Relaxed structures from a DFT study of interstitial H near the interface of amorphous SiO2 on amorphous InGaZnO4

They can include metastable forms and reference structures, such as a clean host or a free molecule. Learned potentials proposed many of the starting structures, and made any amorphous part.

A periodic cell (Ga20HIn20O150Si35Zn20, charge -1), relaxed in r2SCAN:
246
Lattice="11 0 0 0 11 0 0 0 26.3236" pbc="T T T"
O 4.768 10.321 0.005
Si 9.315 10.071 0.111
O 7.624 9.986 0.166
O 9.788 0.545 0.399
O 6.733 1.899 0.402
O 1.539 7.493 0.499
Zn 8.854 2.135 0.578
O 4.636 3.739 0.572
Zn 0.456 5.791 0.578
Ga 6.277 0.164 0.735
O 2.143 2.504 0.717
O 2.133 10.447 0.803
In 5.387 5.809 0.958
O 9.556 6.025 0.991
O 6.632 7.481 1.145
O 9.983 9.036 1.191
In 8.615 7.552 1.916
Ga 0.908 8.707 1.917
Zn 2.984 3.877 1.971
O 9.044 3.247 2.137
In 1.905 0.996 2.204
O 1.065 4.734 2.177
O 6.037 10.78 2.492
O 4.252 5.401 2.683
Zn 4.606 9.362 2.72
Ga 10.691 3.605 2.833
O 2.684 8.447 2.845
O 10.951 7.459 3.082
O 0.724 10.239 3.137
O 5.981 2.846 3.156
O 0.435 2.006 3.307
O 3.129 2.527 3.436
Zn 7.838 2.458 3.385
O 3.502 10.911 3.361
O 8.131 8.538 3.687
Ga 5.516 4.508 3.785
Zn 3.639 6.988 3.766
O 6.98 5.635 3.859
Zn 0.811 5.897 3.886
Zn 7.395 10.287 3.863
In 5.029 1.203 4.021
O 8.539 0.84 4.199
Ga 2.225 9.828 4.177
O 5.101 8.222 4.288
O 10.375 4.518 4.478
In 10.618 0.61 4.649
In 9.943 8.187 4.764
Zn 6.793 7.391 4.864
O 2.389 6.161 4.98
Ga 2.537 2.198 5.163
In 8.391 4.881 5.266
O 6.176 10.895 5.302
O 1.724 0.552 5.4
O 4.745 4.618 5.462
O 7.229 3.158 5.599
O 2.594 8.986 5.747
O 8.553 6.909 5.814
O 10.539 9.839 5.77
O 4.235 1.888 5.921
Zn 5.032 9.323 5.988
O 0.115 6.988 6.135
In 7.877 1.237 6.334
O 10.068 1.868 6.301
O 1.848 3.536 6.282
Zn 10.85 3.654 6.31
Ga 3.121 4.973 6.296
Ga 1.808 7.516 6.553
Ga 5.628 3.537 6.744
O 6.219 7.96 6.958
O 9.399 4.753 7.275
In 1.986 10.492 7.266
Ga 9.758 6.618 7.355
O 2.733 6.26 7.542
O 8.168 10.561 7.54
O 6.119 1.845 7.637
Zn 10.023 9.832 7.64
O 4.233 10.162 7.586
Ga 4.489 0.989 7.663
O 6.569 4.934 7.702
O 4.001 3.911 7.899
Ga 7.477 8.9 7.904
O 2.731 1.275 8.243
O 1.553 8.616 8.236
Zn 10.334 1.666 8.311
O 9.162 8.118 8.287
Ga 2.379 3.058 8.434
Zn 5.767 6.628 8.425
O 0.304 0.012 8.464
O 8.481 2.24 8.493
Ga 7.945 4.037 8.595
O 0.535 3.329 8.713
O 0.101 6.302 8.953
Ga 6.821 1.485 9.424
In 2.373 7.023 9.467
H 10.678 6.975 9.516
O 4.401 7.639 9.475
O 6.83 9.13 9.629
O 5.03 0.737 9.725
In 4.755 9.636 9.746
Zn 4.821 4.117 9.813
Ga 10.709 4.588 9.758
O 6.604 3.321 9.95
O 8.902 4.891 9.965
Zn 0.941 9.698 9.991
O 3.102 3.074 10.243
O 6.328 6.173 10.478
O 3.52 5.587 10.636
O 2.837 10.13 10.769
O 7.683 0.752 10.903
In 8.373 9.694 10.878
O 10.333 10.369 10.873
In 3.157 1.154 10.959
O 1.36 8.008 11.099
O 0.548 4.995 11.35
Ga 7.95 5.878 11.269
O 9.802 2.588 11.422
Ga 4.819 6.744 11.374
Zn 2.383 4.287 11.554
O 9.044 7.299 11.676
Ga 10.591 0.945 11.818
In 7.75 2.735 11.796
O 1.289 1.642 11.982
O 4.765 8.517 12.062
O 5.733 2.545 12.397
In 0.177 6.924 12.43
O 7.625 4.684 12.639
Zn 10.612 3.856 12.671
In 2.706 8.978 12.737
O 7.584 9.496 12.806
O 3.62 1.123 13.056
O 4.59 5.742 13.132
O 9.94 0.102 13.411
O 2.205 6.897 13.426
O 2.456 4.197 13.49
Zn 8.53 7.937 13.536
Ga 5.774 9.221 13.53
Zn 7.92 0.26 13.624
Si 5.117 1.553 13.556
O 5.945 0.152 13.676
O 10.248 5.513 13.688
O 10.418 8.432 13.731
O 1.381 10.21 13.786
In 5.971 4.224 13.935
Si 3.129 5.646 13.928
In 1.918 2.031 14.001
O 8.226 2.138 14.015
O 10.87 2.7 14.193
Si 10.841 9.937 14.155
O 6.68 7.782 14.406
O 4.094 9.232 14.527
O 5.086 2.536 14.816
Si 9.462 2.567 14.999
Si 9.761 5.469 15.227
O 3.417 5.671 15.522
O 8.669 6.668 15.457
O 9.087 4.045 15.571
O 6.362 5.33 15.565
Si 7.017 6.759 15.637
O 10.376 10.073 15.718
O 2.117 2.044 15.986
Si 4.06 9.71 16.09
O 0.055 5.697 16.153
O 9.694 1.574 16.251
O 5.383 10.611 16.297
O 2.748 10.539 16.513
O 7.9 10.758 16.523
Si 9.499 0.027 16.675
Si 3.6 5.138 17.042
Si 2.481 1.025 17.147
O 4.407 3.763 17.089
O 6.651 7.446 17.053
O 4.211 8.479 17.116
Si 6.513 0.201 17.264
O 6.328 1.804 17.403
O 2.104 4.966 17.668
Si 0.589 5.525 17.653
Si 4.977 2.541 17.948
Si 5.262 7.526 17.887
O 3.802 1.431 18.017
O 4.464 6.133 17.994
O 1.284 0.955 18.234
O 9.946 10.765 18.199
O 0.564 7.015 18.298
O 10.594 4.558 18.496
O 6.441 10.568 18.755
Si 10.936 0.72 19.06
O 10.081 2.075 19.294
O 5.734 8.099 19.338
O 5.372 3.094 19.428
O 2.6 8.127 19.619
Si 1.155 7.399 19.736
Si 10.344 3.586 19.764
Si 5.864 9.622 19.921
O 3.128 4.015 20.418
O 4.341 9.975 20.367
O 0.296 0.047 20.476
O 0.164 8.412 20.514
O 1.348 6.04 20.579
O 0.661 3.526 20.686
Si 4.707 3.851 20.673
O 9.108 4.12 20.685
O 5.268 5.361 20.875
Si 3.331 8.832 20.891
Si 1.787 4.582 21.091
O 6.742 9.781 21.257
Si 0.609 9.737 21.351
O 2.178 9.583 21.738
O 4.046 7.655 21.759
O 4.947 3.005 22.028
Si 5.021 6.405 22.087
Si 8.815 3.971 22.272
O 6.484 6.968 22.421
O 7.526 3.039 22.52
O 1.943 4.711 22.684
O 10.82 9.834 22.733
O 8.9 8.045 22.837
Si 6.754 10.364 22.79
O 6.072 0.831 22.867
Si 6.1 2.43 23.001
O 10.152 3.421 22.988
O 8.539 5.416 23
O 8.332 10.61 23.12
Si 7.857 6.886 23.229
O 4.386 5.56 23.342
Si 9.43 9.473 23.428
O 6.085 9.353 23.828
Si 2.927 5.067 23.902
O 5.772 2.884 24.52
Si 10.566 3.44 24.563
O 2.355 6.366 24.695
O 0.74 2.355 24.794
O 2.966 3.708 24.794
O 7.585 6.924 24.832
O 9.696 9.392 25.006
O 2.988 0.933 25.099
O 2.831 9.096 25.059
O 10.903 4.929 25.153
O 9.13 3.163 25.306
Si 2.241 2.373 25.426
In 6.171 8.46 25.647
In 8.698 5.258 25.652
Si 2.744 7.587 25.698
Si 3.162 10.488 25.878
Si 5.943 3.214 26.099
O 4.293 7.28 26.177
O 6.862 4.559 26.31

A periodic cell (Ga20HIn20O150Si35Zn20, charge +1), relaxed in r2SCAN:
246
Lattice="11 0 0 0 11 0 0 0 26.3236" pbc="T T T"
O 6.893 4.547 0.004
Si 9.342 10.087 0.12
O 4.767 10.288 0.068
O 7.648 9.964 0.196
O 6.741 1.89 0.424
O 9.791 0.552 0.484
O 1.569 7.475 0.517
Zn 8.863 2.149 0.577
O 4.662 3.745 0.586
Zn 0.456 5.794 0.581
Ga 6.298 0.149 0.737
O 2.174 2.492 0.734
O 2.122 10.409 0.823
In 5.408 5.798 0.927
O 9.547 6.032 0.986
O 6.612 7.495 1.163
O 10.022 9.035 1.185
In 8.608 7.588 1.846
Ga 0.957 8.727 1.886
Zn 3.021 3.865 1.963
In 1.921 0.99 2.203
O 9.077 3.239 2.162
O 1.087 4.728 2.187
O 6.065 10.779 2.505
O 4.303 5.407 2.685
Zn 4.633 9.368 2.705
Ga 10.722 3.6 2.847
O 2.754 8.452 2.842
O 0.028 7.467 3.074
O 6.013 2.832 3.176
O 0.756 10.233 3.151
O 0.482 2.013 3.341
Zn 7.865 2.442 3.38
O 3.165 2.532 3.446
O 3.526 10.919 3.365
O 8.167 8.534 3.65
Ga 5.543 4.497 3.786
Zn 3.684 6.988 3.77
O 7.008 5.616 3.88
Zn 0.856 5.896 3.873
Zn 7.432 10.283 3.858
In 5.054 1.194 4.027
O 8.567 0.838 4.211
Ga 2.262 9.819 4.173
O 5.147 8.229 4.303
O 10.395 4.519 4.487
In 10.65 0.606 4.652
In 9.983 8.177 4.719
Zn 6.837 7.392 4.843
O 2.43 6.153 4.976
Ga 2.563 2.185 5.162
In 8.418 4.878 5.277
O 6.219 10.895 5.303
O 1.748 0.541 5.415
O 4.772 4.605 5.462
O 7.265 3.158 5.603
O 2.61 8.979 5.743
O 10.498 9.836 5.745
O 8.589 6.913 5.78
O 4.26 1.874 5.924
Zn 5.087 9.323 6.001
O 0.145 6.995 6.109
In 7.913 1.242 6.34
O 10.1 1.867 6.299
O 1.877 3.529 6.276
Zn 10.881 3.652 6.315
Ga 3.152 4.964 6.295
Ga 1.835 7.507 6.546
Ga 5.656 3.536 6.747
O 6.272 7.97 6.98
O 9.428 4.764 7.255
Ga 9.795 6.625 7.332
In 2.034 10.482 7.272
O 2.746 6.248 7.54
O 6.147 1.848 7.629
Zn 10.052 9.832 7.627
O 4.265 10.158 7.58
O 8.193 10.574 7.555
Ga 4.519 0.984 7.673
O 6.598 4.942 7.689
O 4.027 3.908 7.893
Ga 7.515 8.914 7.936
O 2.757 1.272 8.241
O 1.571 8.613 8.218
Zn 10.358 1.659 8.312
O 9.198 8.119 8.258
O 0.334 0.007 8.442
Ga 2.405 3.055 8.426
Zn 5.806 6.637 8.441
O 8.511 2.253 8.473
Ga 7.959 4.041 8.601
O 0.56 3.335 8.694
O 0.132 6.298 8.922
Ga 6.847 1.492 9.416
In 2.402 7.039 9.457
H 10.717 6.97 9.491
O 4.425 7.654 9.451
O 5.052 0.73 9.707
Ga 10.727 4.591 9.744
O 6.877 9.129 9.661
Zn 4.846 4.11 9.828
In 4.796 9.632 9.784
O 6.628 3.324 9.936
O 8.925 4.926 9.932
Zn 0.948 9.704 9.998
O 3.122 3.078 10.23
O 6.337 6.167 10.464
O 3.537 5.595 10.61
O 2.854 10.131 10.751
O 10.336 10.396 10.843
O 7.7 0.752 10.874
In 3.157 1.156 10.949
In 8.386 9.709 10.956
O 1.368 8.011 11.068
O 0.567 5.006 11.325
Ga 7.966 5.878 11.264
O 9.81 2.604 11.393
Ga 4.836 6.734 11.387
Zn 2.401 4.296 11.543
O 9.038 7.317 11.667
Ga 10.594 0.963 11.823
In 7.763 2.7 11.825
O 1.296 1.652 11.953
O 4.785 8.527 12.036
O 5.733 2.544 12.365
In 0.199 6.935 12.422
O 7.64 4.673 12.616
Zn 10.619 3.874 12.655
In 2.73 8.991 12.75
O 7.616 9.501 12.872
O 3.622 1.122 13.028
O 4.606 5.737 13.105
O 9.934 0.102 13.389
O 2.235 6.907 13.388
Si 5.12 1.552 13.529
O 2.465 4.207 13.467
Ga 5.783 9.217 13.541
O 5.947 0.152 13.645
Zn 8.548 7.912 13.567
O 10.271 5.529 13.67
O 10.441 8.441 13.703
O 1.386 10.231 13.742
Zn 7.92 0.237 13.793
In 5.989 4.218 13.936
Si 3.146 5.65 13.914
In 1.928 2.037 13.992
O 8.233 2.141 14.013
Si 10.851 9.947 14.137
O 10.875 2.697 14.151
O 6.644 7.742 14.371
O 4.095 9.236 14.509
O 5.088 2.534 14.787
Si 9.481 2.582 14.987
Si 9.777 5.49 15.214
O 8.666 6.687 15.401
O 9.106 4.062 15.541
O 3.438 5.673 15.5
O 6.387 5.308 15.563
Si 7.008 6.752 15.622
O 10.386 10.086 15.695
O 2.119 2.053 15.968
Si 4.063 9.714 16.084
O 9.723 1.589 16.231
O 0.052 5.729 16.153
O 5.399 10.603 16.268
O 7.907 10.795 16.447
O 2.752 10.551 16.484
Si 9.512 0.044 16.659
Si 3.607 5.136 17.03
O 6.651 7.452 17.027
Si 2.477 1.032 17.136
O 4.412 3.76 17.069
O 4.214 8.482 17.102
Si 6.522 0.203 17.241
O 6.323 1.801 17.388
O 2.107 4.967 17.639
Si 0.594 5.535 17.654
Si 4.976 2.543 17.943
Si 5.266 7.528 17.877
O 3.798 1.434 18.005
O 4.472 6.133 17.974
O 1.266 0.957 18.203
O 9.927 10.782 18.186
O 0.583 7.019 18.307
O 10.599 4.565 18.492
O 6.479 10.549 18.722
Si 10.928 0.731 19.051
O 10.077 2.087 19.293
O 5.75 8.097 19.323
O 5.376 3.1 19.419
O 2.621 8.12 19.625
Si 1.174 7.398 19.748
Si 10.35 3.597 19.765
Si 5.885 9.622 19.902
O 4.362 9.982 20.341
O 3.14 4.018 20.421
O 0.299 0.051 20.459
O 0.184 8.415 20.522
O 1.362 6.041 20.596
O 0.671 3.525 20.682
Si 4.72 3.862 20.668
O 9.129 4.144 20.706
O 5.276 5.376 20.87
Si 3.352 8.846 20.884
Si 1.796 4.577 21.093
Si 0.628 9.749 21.341
O 6.751 9.781 21.251
O 2.199 9.607 21.727
O 4.073 7.68 21.769
O 4.973 3.027 22.03
Si 5.032 6.416 22.084
Si 8.839 3.978 22.288
O 6.501 6.962 22.439
O 7.553 3.049 22.543
O 1.952 4.686 22.693
O 10.838 9.85 22.727
Si 6.762 10.373 22.778
O 6.084 0.84 22.859
O 8.921 8.049 22.872
Si 6.12 2.437 22.996
O 10.18 3.426 23.004
O 8.561 5.415 23.063
O 8.338 10.614 23.12
Si 7.871 6.894 23.246
O 4.395 5.568 23.344
Si 9.452 9.493 23.424
O 6.085 9.378 23.838
Si 2.945 5.047 23.897
O 5.791 2.876 24.529
Si 10.589 3.429 24.574
O 2.364 6.332 24.719
O 0.755 2.34 24.825
O 2.991 3.689 24.804
O 7.587 6.937 24.856
O 9.728 9.446 25.009
O 3.005 0.909 25.139
O 2.847 9.075 25.075
O 10.918 4.915 25.184
O 9.146 3.155 25.312
Si 2.264 2.359 25.435
In 8.717 5.255 25.617
In 6.174 8.457 25.63
Si 2.762 7.56 25.697
Si 3.167 10.46 25.899
Si 5.964 3.207 26.1
O 4.314 7.264 26.175

A periodic cell (Ga20HIn20O150Si35Zn20, charge +1), relaxed in r2SCAN:
246
Lattice="11 0 0 0 11 0 0 0 26.3236" pbc="T T T"
Si 9.331 10.08 0.121
O 4.759 10.282 0.092
O 7.638 9.959 0.187
O 6.736 1.884 0.409
O 9.776 0.546 0.486
O 1.562 7.468 0.515
Zn 8.852 2.149 0.6
O 4.659 3.739 0.571
Zn 0.452 5.78 0.594
Ga 6.3 0.149 0.74
O 2.173 2.504 0.733
O 2.103 10.417 0.818
In 5.413 5.792 0.9
O 9.541 6.017 0.993
O 6.624 7.484 1.167
O 10.007 9.028 1.191
In 8.617 7.571 1.881
Ga 0.948 8.716 1.888
Zn 3.031 3.867 1.969
In 1.917 1.001 2.198
O 9.069 3.208 2.199
O 1.081 4.719 2.202
O 6.095 10.776 2.51
O 4.344 5.398 2.674
Zn 4.651 9.365 2.676
O 2.757 8.449 2.823
Ga 10.712 3.596 2.868
O 0.015 7.457 3.075
O 0.763 10.23 3.149
O 6.041 2.832 3.172
O 3.543 10.926 3.32
O 0.488 2.011 3.365
O 3.175 2.533 3.446
Zn 7.891 2.433 3.474
Zn 3.715 6.985 3.731
O 8.184 8.498 3.709
Ga 5.581 4.499 3.783
Zn 0.855 5.887 3.894
Zn 7.423 10.25 3.886
In 5.067 1.194 4.011
O 7.038 5.63 3.962
Ga 2.29 9.827 4.143
O 8.587 0.782 4.254
O 5.176 8.221 4.264
O 10.378 4.506 4.511
In 10.672 0.567 4.655
In 10.005 8.143 4.76
O 2.475 6.128 4.932
Zn 6.856 7.393 4.908
Ga 2.582 2.195 5.167
O 6.195 10.876 5.309
O 1.782 0.541 5.404
O 4.789 4.558 5.446
In 8.406 4.897 5.381
O 7.302 3.104 5.591
O 2.73 9.004 5.7
O 10.651 9.778 5.767
O 4.285 1.876 5.924
O 8.68 6.932 5.937
Zn 5.018 9.307 5.962
O 0.264 6.962 6.053
O 10.128 1.776 6.343
O 1.886 3.54 6.283
Zn 10.888 3.565 6.281
Ga 3.186 4.963 6.285
In 7.934 1.198 6.376
Ga 1.958 7.514 6.483
Ga 5.652 3.474 6.725
O 6.232 7.912 6.957
O 9.474 4.668 7.261
In 2.029 10.469 7.256
Ga 10.062 6.481 7.38
O 8.254 10.384 7.408
O 3.057 6.375 7.451
O 6.151 1.793 7.636
O 6.611 4.891 7.637
Zn 10.105 9.856 7.605
O 4.278 10.131 7.6
Ga 4.51 0.956 7.673
O 4.024 3.889 7.899
Ga 7.439 8.856 7.934
O 1.547 8.596 8.12
O 2.749 1.258 8.206
Zn 5.611 6.562 8.346
Zn 10.373 1.656 8.386
Ga 2.4 3.033 8.44
O 9.203 7.969 8.381
O 8.487 2.182 8.474
O 0.35 10.981 8.495
Ga 7.958 3.998 8.602
O 0.564 3.238 8.771
O 0.327 6.151 8.762
H 9.331 7.762 9.327
In 2.265 6.987 9.384
Ga 6.779 1.503 9.451
O 4.345 7.651 9.483
O 5.01 0.721 9.72
Ga 10.764 4.661 9.666
O 6.872 9.144 9.652
Zn 4.829 4.126 9.844
In 4.747 9.622 9.794
O 6.619 3.325 9.939
O 8.926 4.942 9.888
Zn 0.922 9.717 10.035
O 3.125 3.061 10.242
O 6.241 6.101 10.406
O 3.444 5.59 10.569
O 2.818 10.145 10.759
O 10.271 10.404 10.848
O 7.617 0.758 10.901
In 3.126 1.157 10.983
In 8.308 9.772 11.035
O 1.347 8.034 11.056
Ga 7.889 5.848 11.2
O 0.514 5.004 11.32
Ga 4.749 6.749 11.313
O 9.74 2.572 11.42
Zn 2.343 4.288 11.523
O 8.937 7.336 11.568
Ga 10.552 0.958 11.855
In 7.716 2.681 11.875
O 1.254 1.65 11.965
O 4.754 8.536 12.023
In 0.138 6.934 12.347
O 5.673 2.545 12.36
Zn 10.549 3.884 12.623
O 7.583 4.684 12.593
In 2.682 8.969 12.736
O 7.572 9.506 12.938
O 3.572 1.124 13.059
O 4.542 5.747 13.061
O 9.876 0.09 13.407
O 2.169 6.904 13.376
Si 5.074 1.558 13.541
O 2.421 4.206 13.453
Zn 8.484 7.864 13.53
Ga 5.731 9.207 13.545
O 10.203 5.55 13.64
O 5.899 0.158 13.657
O 10.367 8.422 13.653
O 1.327 10.191 13.725
Zn 7.863 0.222 13.932
In 5.913 4.247 13.908
Si 3.093 5.656 13.89
In 1.886 2.076 13.998
O 8.188 2.139 14.043
O 10.831 2.717 14.133
Si 10.795 9.915 14.121
O 6.581 7.695 14.335
O 4.052 9.223 14.507
O 5.051 2.554 14.787
Si 9.452 2.591 14.989
Si 9.74 5.502 15.195
O 8.621 6.689 15.392
O 9.085 4.071 15.546
O 3.413 5.669 15.474
O 6.356 5.285 15.559
Si 6.962 6.737 15.604
O 10.342 10.047 15.689
O 2.068 2.067 15.977
O 0.017 5.746 16.134
Si 4.022 9.712 16.077
O 9.722 1.579 16.216
O 5.37 10.587 16.262
O 7.877 10.815 16.397
O 2.718 10.564 16.464
Si 9.492 0.036 16.641
Si 3.573 5.136 17.007
O 6.599 7.46 16.996
Si 2.44 1.036 17.131
O 4.376 3.759 17.06
O 4.162 8.488 17.106
Si 6.493 0.199 17.226
O 6.288 1.795 17.372
O 2.072 4.968 17.611
Si 0.561 5.541 17.634
Si 4.944 2.543 17.93
Si 5.225 7.53 17.863
O 3.764 1.435 17.997
O 4.436 6.133 17.955
O 1.234 0.936 18.203
O 9.881 10.783 18.174
O 0.561 7.02 18.297
O 10.574 4.567 18.479
O 6.481 10.538 18.703
Si 10.89 0.724 19.045
O 10.052 2.089 19.282
O 5.729 8.093 19.305
O 5.357 3.101 19.402
O 2.606 8.118 19.613
Si 1.16 7.393 19.736
Si 10.334 3.599 19.754
Si 5.874 9.617 19.886
O 4.35 9.985 20.317
O 3.126 4.008 20.417
O 0.249 0.041 20.453
O 0.171 8.406 20.516
O 1.353 6.035 20.58
O 0.657 3.522 20.667
Si 4.709 3.862 20.655
O 9.121 4.146 20.708
O 5.256 5.38 20.852
Si 3.338 8.851 20.867
Si 1.783 4.572 21.085
O 6.735 9.772 21.239
Si 0.608 9.744 21.333
O 2.185 9.618 21.703
O 4.066 7.689 21.754
O 4.976 3.027 22.015
Si 5.019 6.419 22.068
Si 8.836 3.971 22.29
O 6.492 6.955 22.427
O 7.554 3.034 22.538
O 1.936 4.689 22.684
O 10.832 9.834 22.727
O 6.076 0.832 22.845
Si 6.753 10.363 22.769
O 8.912 8.038 22.873
Si 6.116 2.429 22.984
O 10.174 3.422 23.011
O 8.549 5.405 23.067
O 8.33 10.601 23.108
Si 7.858 6.885 23.242
O 4.38 5.569 23.326
Si 9.443 9.482 23.423
O 6.077 9.373 23.834
Si 2.933 5.049 23.887
O 5.782 2.87 24.515
Si 10.587 3.422 24.582
O 2.361 6.336 24.712
O 0.756 2.335 24.826
O 2.985 3.692 24.793
O 7.572 6.929 24.852
O 9.719 9.44 25.009
O 3.012 0.913 25.146
O 2.844 9.077 25.08
O 10.919 4.912 25.187
O 9.15 3.15 25.329
Si 2.265 2.363 25.434
In 8.718 5.254 25.614
In 6.18 8.457 25.632
Si 2.757 7.559 25.696
Si 3.161 10.461 25.907
Si 5.961 3.198 26.085
O 4.313 7.265 26.172
O 6.893 4.538 26.311

A periodic cell (Ga20HIn20O150Si35Zn20, charge +1), relaxed in r2SCAN:
246
Lattice="11 0 0 0 11 0 0 0 26.3236" pbc="T T T"
O 6.889 4.544 0.015
Si 9.331 10.086 0.113
O 4.751 10.289 0.085
O 7.637 9.969 0.178
O 6.727 1.891 0.412
O 9.775 0.554 0.469
O 1.561 7.474 0.52
Zn 8.847 2.154 0.603
O 4.647 3.753 0.576
Zn 0.456 5.786 0.581
Ga 6.292 0.154 0.731
O 2.16 2.502 0.728
O 2.096 10.416 0.816
In 5.413 5.806 0.92
O 9.55 6.027 0.998
O 6.639 7.488 1.165
O 10.012 9.038 1.182
In 8.634 7.578 1.895
Ga 0.941 8.731 1.888
Zn 3.024 3.876 1.959
In 1.908 1.003 2.195
O 9.075 3.222 2.193
O 1.085 4.732 2.191
O 6.082 10.784 2.5
O 4.331 5.414 2.681
Zn 4.642 9.375 2.685
O 2.747 8.457 2.829
Ga 10.718 3.609 2.865
O 0.001 7.48 3.087
O 0.755 10.246 3.147
O 6.04 2.848 3.175
O 3.532 10.933 3.322
O 0.494 2.028 3.369
O 3.176 2.544 3.433
Zn 7.893 2.468 3.477
Zn 3.701 6.998 3.747
O 8.19 8.535 3.694
Ga 5.581 4.517 3.779
O 7.042 5.64 3.927
Zn 0.847 5.908 3.877
Zn 7.428 10.279 3.865
In 5.057 1.209 3.995
Ga 2.277 9.834 4.145
O 8.586 0.811 4.241
O 5.169 8.232 4.269
O 10.39 4.534 4.502
In 10.668 0.591 4.665
In 10 8.167 4.785
O 2.447 6.144 4.941
Zn 6.862 7.409 4.885
Ga 2.568 2.214 5.148
O 6.198 10.904 5.292
O 1.777 0.561 5.398
O 4.791 4.588 5.444
In 8.429 4.936 5.362
O 7.321 3.143 5.597
O 2.682 9.011 5.708
O 10.621 9.818 5.786
O 4.274 1.896 5.906
O 8.636 6.957 5.891
Zn 5.065 9.322 5.966
O 0.227 6.992 6.115
O 10.124 1.843 6.318
O 1.887 3.554 6.283
Zn 10.886 3.633 6.298
Ga 3.182 4.978 6.28
In 7.931 1.203 6.358
Ga 1.934 7.519 6.501
Ga 5.663 3.503 6.713
O 6.241 7.942 6.96
In 2.008 10.482 7.24
O 9.466 4.744 7.281
O 3.063 6.389 7.449
Ga 10.019 6.597 7.483
O 8.219 10.458 7.473
Ga 4.514 0.973 7.63
O 6.145 1.829 7.616
O 4.274 10.148 7.569
O 6.601 4.91 7.655
Zn 10.075 9.776 7.652
O 4.022 3.899 7.89
Ga 7.545 8.806 7.92
O 2.763 1.253 8.212
O 1.59 8.612 8.177
Zn 10.374 1.641 8.328
Zn 5.626 6.596 8.316
Ga 2.405 3.03 8.421
O 9.234 8.06 8.377
O 8.494 2.195 8.464
Ga 7.993 4.013 8.548
O 0.338 10.978 8.469
O 0.574 3.226 8.761
O 0.357 6.15 8.805
Ga 6.809 1.506 9.414
In 2.293 6.966 9.393
O 4.364 7.64 9.494
O 6.865 9.124 9.624
O 5.048 0.723 9.7
Ga 10.803 4.644 9.671
In 4.771 9.623 9.707
Zn 4.844 4.119 9.8
O 6.639 3.333 9.93
O 8.958 4.862 9.907
Zn 0.949 9.67 9.98
O 3.145 3.054 10.228
H 9.381 7.373 10.293
O 6.285 6.132 10.407
O 3.488 5.575 10.586
O 2.862 10.13 10.741
O 10.319 10.373 10.843
O 7.65 0.766 10.892
In 3.174 1.142 10.943
In 8.339 9.78 10.908
O 1.407 8.023 11.094
Ga 7.906 5.79 11.153
O 9.126 7.278 11.239
O 0.558 4.977 11.341
Ga 4.784 6.75 11.306
O 9.791 2.563 11.409
Zn 2.394 4.263 11.529
Ga 10.607 0.946 11.798
In 7.76 2.716 11.807
O 1.306 1.625 11.959
O 4.79 8.504 12.053
O 5.736 2.547 12.366
In 0.271 6.887 12.402
Zn 10.58 3.871 12.626
O 7.638 4.71 12.595
In 2.736 8.984 12.708
O 7.621 9.411 12.835
O 3.634 1.109 13.033
O 4.598 5.74 13.086
O 9.929 0.097 13.374
O 2.227 6.894 13.415
Si 5.132 1.537 13.526
O 2.476 4.193 13.462
Ga 5.762 9.199 13.541
O 5.97 0.131 13.607
O 10.182 5.572 13.63
O 10.391 8.425 13.593
Zn 7.923 0.237 13.697
O 1.371 10.173 13.742
In 5.957 4.218 13.9
Si 3.152 5.639 13.911
Zn 8.549 8.091 13.917
In 1.935 2.054 13.978
O 8.232 2.136 13.981
O 10.878 2.727 14.141
Si 10.833 9.92 14.094
O 6.657 7.834 14.537
O 4.081 9.24 14.502
O 5.115 2.514 14.787
Si 9.478 2.566 14.958
Si 9.758 5.469 15.197
O 9.087 4.042 15.522
O 6.37 5.294 15.532
O 3.445 5.654 15.498
O 8.656 6.67 15.472
O 10.292 9.992 15.639
Si 6.988 6.723 15.701
O 2.128 2.019 15.951
O 0.052 5.691 16.115
Si 4.062 9.702 16.079
O 9.731 1.536 16.172
O 5.379 10.621 16.252
O 2.744 10.516 16.508
O 7.885 10.768 16.466
Si 9.492 0.004 16.628
Si 3.586 5.111 17.029
Si 2.482 1.012 17.132
O 4.419 3.751 17.066
O 6.657 7.336 17.146
O 4.257 8.46 17.079
Si 6.501 0.192 17.247
O 6.327 1.792 17.404
O 2.081 4.911 17.611
Si 0.579 5.504 17.629
Si 4.976 2.535 17.947
Si 5.238 7.494 17.925
O 3.801 1.423 17.998
O 4.405 6.12 18.002
O 9.953 10.755 18.141
O 1.271 0.962 18.198
O 0.586 6.994 18.267
O 10.573 4.55 18.472
O 6.437 10.521 18.719
Si 10.925 0.717 19.026
O 10.065 2.07 19.261
O 5.363 3.096 19.422
O 5.695 8.085 19.366
O 2.602 8.114 19.608
Si 10.332 3.578 19.749
Si 1.157 7.383 19.718
Si 5.843 9.62 19.92
O 0.277 0.032 20.433
O 3.121 4.004 20.419
O 4.321 9.985 20.353
O 0.156 8.396 20.483
O 1.342 6.026 20.564
O 0.653 3.513 20.666
Si 4.702 3.856 20.67
O 9.111 4.115 20.692
O 5.253 5.372 20.865
Si 3.318 8.834 20.882
Si 1.776 4.568 21.084
Si 0.591 9.727 21.318
O 6.716 9.791 21.259
O 2.156 9.58 21.719
O 4.04 7.668 21.765
O 4.957 3.021 22.029
Si 5.008 6.412 22.08
Si 8.822 3.965 22.279
O 6.475 6.963 22.433
O 7.537 3.031 22.532
O 1.929 4.7 22.682
O 10.797 9.837 22.697
Si 6.732 10.37 22.794
O 6.055 0.837 22.882
O 8.891 8.042 22.867
Si 6.103 2.436 23
O 10.159 3.42 23.005
O 8.538 5.407 23.031
O 8.309 10.607 23.13
Si 7.848 6.879 23.235
O 4.375 5.56 23.337
Si 9.424 9.484 23.421
O 6.057 9.369 23.846
Si 2.924 5.046 23.892
O 5.78 2.897 24.525
Si 10.57 3.425 24.577
O 2.358 6.331 24.723
O 0.739 2.337 24.821
O 2.972 3.684 24.789
O 7.57 6.916 24.846
O 9.72 9.439 25.002
O 2.994 0.909 25.138
O 2.839 9.075 25.078
O 10.906 4.915 25.178
O 9.134 3.157 25.326
Si 2.248 2.358 25.43
In 8.711 5.258 25.633
In 6.183 8.454 25.64
Si 2.756 7.561 25.703
Si 3.153 10.461 25.903
Si 5.953 3.211 26.099
O 4.312 7.27 26.179
